Relaxed structures from a DFT study of cyclo[CH2CH2CH2CH2CH2CH2] adsorbed on Ru(0001)

They can include metastable forms and reference structures, such as a clean host or a free molecule. Learned potentials proposed many of the starting structures, and made any amorphous part.

A slab (C6H12Ru64), relaxed in rev-vdW-DF2 with the first 32 atoms held:
82
Lattice="10.8425 0 0 -5.4212 9.3898 0 0 0 25" pbc="T T F"
Ru 0 1.565 6
Ru 2.711 1.565 6
Ru 5.421 1.565 6
Ru 8.132 1.565 6
Ru -1.355 3.912 6
Ru 1.355 3.912 6
Ru 4.066 3.912 6
Ru 6.777 3.912 6
Ru -2.711 6.26 6
Ru 0 6.26 6
Ru 2.711 6.26 6
Ru 5.421 6.26 6
Ru -4.066 8.607 6
Ru -1.355 8.607 6
Ru 1.355 8.607 6
Ru 4.066 8.607 6
Ru 1.355 0.783 8.138
Ru 4.066 0.783 8.138
Ru 6.777 0.783 8.138
Ru 9.487 0.783 8.138
Ru 0 3.13 8.138
Ru 2.711 3.13 8.138
Ru 5.421 3.13 8.138
Ru 8.132 3.13 8.138
Ru -1.355 5.477 8.138
Ru 1.355 5.477 8.138
Ru 4.066 5.477 8.138
Ru 6.777 5.477 8.138
Ru -2.711 7.825 8.138
Ru 0 7.825 8.138
Ru 2.711 7.825 8.138
Ru 5.421 7.825 8.138
Ru 0.007 1.561 10.266
Ru 2.719 1.56 10.27
Ru 5.427 1.561 10.27
Ru 8.139 1.561 10.267
Ru -1.349 3.907 10.271
Ru 1.362 3.91 10.27
Ru 4.073 3.909 10.276
Ru 6.783 3.91 10.27
Ru -2.707 6.254 10.27
Ru 0.01 6.254 10.271
Ru 2.716 6.256 10.27
Ru 5.43 6.256 10.27
Ru -4.061 8.604 10.27
Ru -1.348 8.607 10.27
Ru 1.363 8.605 10.271
Ru 4.073 8.603 10.266
Ru 1.353 0.773 12.33
Ru 4.069 0.763 12.329
Ru 6.784 0.773 12.33
Ru 9.49 0.781 12.334
Ru -0.006 3.128 12.33
Ru 2.698 3.118 12.343
Ru 5.439 3.12 12.343
Ru 8.144 3.128 12.33
Ru -1.353 5.473 12.333
Ru 1.344 5.484 12.329
Ru 4.069 5.494 12.343
Ru 6.795 5.485 12.329
Ru -2.71 7.825 12.333
Ru 0.005 7.825 12.333
Ru 2.709 7.831 12.33
Ru 5.428 7.831 12.331
H 2.782 3.118 14.473
H 5.396 3.187 14.468
H 4.029 5.415 14.476
H 4.136 1.411 15.613
C 2.83 3.144 15.603
C 5.351 3.208 15.598
H 1.881 5.095 15.629
H 6.199 5.205 15.619
C 4.035 5.359 15.606
H 1.932 2.594 15.926
H 6.277 2.704 15.917
H 4.009 6.411 15.931
C 4.11 2.433 16.029
C 2.782 4.605 16.038
C 5.327 4.67 16.032
H 4.115 2.327 17.13
H 2.695 4.651 17.14
H 5.416 4.721 17.134

A slab (C6H12Ru64), relaxed in rev-vdW-DF2 with the first 32 atoms held:
82
Lattice="10.8425 0 0 -5.4212 9.3898 0 0 0 25" pbc="T T F"
Ru 0 1.565 6
Ru 2.711 1.565 6
Ru 5.421 1.565 6
Ru 8.132 1.565 6
Ru -1.355 3.912 6
Ru 1.355 3.912 6
Ru 4.066 3.912 6
Ru 6.777 3.912 6
Ru -2.711 6.26 6
Ru 0 6.26 6
Ru 2.711 6.26 6
Ru 5.421 6.26 6
Ru -4.066 8.607 6
Ru -1.355 8.607 6
Ru 1.355 8.607 6
Ru 4.066 8.607 6
Ru 1.355 0.783 8.138
Ru 4.066 0.783 8.138
Ru 6.777 0.783 8.138
Ru 9.487 0.783 8.138
Ru 0 3.13 8.138
Ru 2.711 3.13 8.138
Ru 5.421 3.13 8.138
Ru 8.132 3.13 8.138
Ru -1.355 5.477 8.138
Ru 1.355 5.477 8.138
Ru 4.066 5.477 8.138
Ru 6.777 5.477 8.138
Ru -2.711 7.825 8.138
Ru 0 7.825 8.138
Ru 2.711 7.825 8.138
Ru 5.421 7.825 8.138
Ru 0.004 1.56 10.267
Ru 2.72 1.56 10.267
Ru 5.427 1.561 10.271
Ru 8.14 1.56 10.271
Ru -1.348 3.909 10.275
Ru 1.362 3.907 10.27
Ru 4.072 3.909 10.275
Ru 6.783 3.91 10.271
Ru -2.705 6.255 10.267
Ru 0.006 6.257 10.27
Ru 2.719 6.257 10.27
Ru 5.43 6.254 10.267
Ru -4.059 8.604 10.268
Ru -1.348 8.605 10.267
Ru 1.362 8.603 10.275
Ru 4.072 8.606 10.267
Ru 1.358 0.783 12.333
Ru 4.055 0.772 12.329
Ru 6.779 0.761 12.345
Ru 9.504 0.773 12.329
Ru 0.012 3.125 12.33
Ru 2.704 3.125 12.33
Ru 5.407 3.138 12.344
Ru 8.152 3.139 12.344
Ru -1.35 5.486 12.33
Ru 1.359 5.476 12.333
Ru 4.067 5.486 12.33
Ru 6.78 5.492 12.328
Ru -2.707 7.823 12.333
Ru -0.005 7.816 12.331
Ru 2.72 7.817 12.33
Ru 5.422 7.822 12.334
H 6.779 0.839 14.476
H 5.473 3.104 14.478
H 8.089 3.103 14.473
C 6.783 0.893 15.605
H 4.623 1.103 15.629
H 8.942 1.101 15.617
C 5.523 3.078 15.607
C 8.045 3.077 15.602
H 6.785 4.842 15.621
H -1.885 3.602 15.924
H 4.612 3.605 15.933
H 1.362 9.23 15.929
C 5.511 1.615 16.039
C 8.057 1.613 16.033
C 6.785 3.819 16.035
H 5.425 1.565 17.141
H 8.149 1.562 17.134
H 6.787 3.922 17.137

A slab (C6H12Ru64), relaxed in rev-vdW-DF2 with the first 32 atoms held:
82
Lattice="10.8425 0 0 -5.4212 9.3898 0 0 0 25" pbc="T T F"
Ru 0 1.565 6
Ru 2.711 1.565 6
Ru 5.421 1.565 6
Ru 8.132 1.565 6
Ru -1.355 3.912 6
Ru 1.355 3.912 6
Ru 4.066 3.912 6
Ru 6.777 3.912 6
Ru -2.711 6.26 6
Ru 0 6.26 6
Ru 2.711 6.26 6
Ru 5.421 6.26 6
Ru -4.066 8.607 6
Ru -1.355 8.607 6
Ru 1.355 8.607 6
Ru 4.066 8.607 6
Ru 1.355 0.783 8.138
Ru 4.066 0.783 8.138
Ru 6.777 0.783 8.138
Ru 9.487 0.783 8.138
Ru 0 3.13 8.138
Ru 2.711 3.13 8.138
Ru 5.421 3.13 8.138
Ru 8.132 3.13 8.138
Ru -1.355 5.477 8.138
Ru 1.355 5.477 8.138
Ru 4.066 5.477 8.138
Ru 6.777 5.477 8.138
Ru -2.711 7.825 8.138
Ru 0 7.825 8.138
Ru 2.711 7.825 8.138
Ru 5.421 7.825 8.138
Ru 0.007 1.561 10.266
Ru 2.719 1.56 10.27
Ru 5.427 1.561 10.27
Ru 8.139 1.561 10.267
Ru -1.349 3.907 10.271
Ru 1.362 3.91 10.27
Ru 4.073 3.909 10.276
Ru 6.783 3.909 10.27
Ru -2.707 6.254 10.27
Ru 0.01 6.254 10.271
Ru 2.716 6.256 10.27
Ru 5.43 6.255 10.27
Ru -4.061 8.604 10.27
Ru -1.348 8.607 10.27
Ru 1.363 8.605 10.271
Ru 4.073 8.603 10.266
Ru 1.353 0.772 12.33
Ru 4.069 0.763 12.329
Ru 6.784 0.773 12.33
Ru 9.49 0.781 12.334
Ru -0.006 3.128 12.33
Ru 2.698 3.118 12.343
Ru 5.439 3.12 12.343
Ru 8.144 3.128 12.33
Ru -1.353 5.473 12.333
Ru 1.344 5.483 12.329
Ru 4.068 5.494 12.344
Ru 6.794 5.485 12.329
Ru -2.71 7.825 12.333
Ru 0.005 7.825 12.333
Ru 2.709 7.831 12.33
Ru 5.428 7.831 12.331
H 2.781 3.115 14.476
H 5.396 3.185 14.468
H 4.028 5.412 14.483
H 4.137 1.405 15.609
C 2.831 3.138 15.605
C 5.352 3.203 15.598
H 1.881 5.088 15.639
H 6.199 5.2 15.623
C 4.035 5.353 15.612
H 1.934 2.586 15.929
H 6.278 2.699 15.914
H 4.009 6.404 15.94
C 4.112 2.426 16.028
C 2.783 4.597 16.044
C 5.327 4.663 16.035
H 4.118 2.317 17.129
H 2.698 4.64 17.147
H 5.418 4.711 17.137
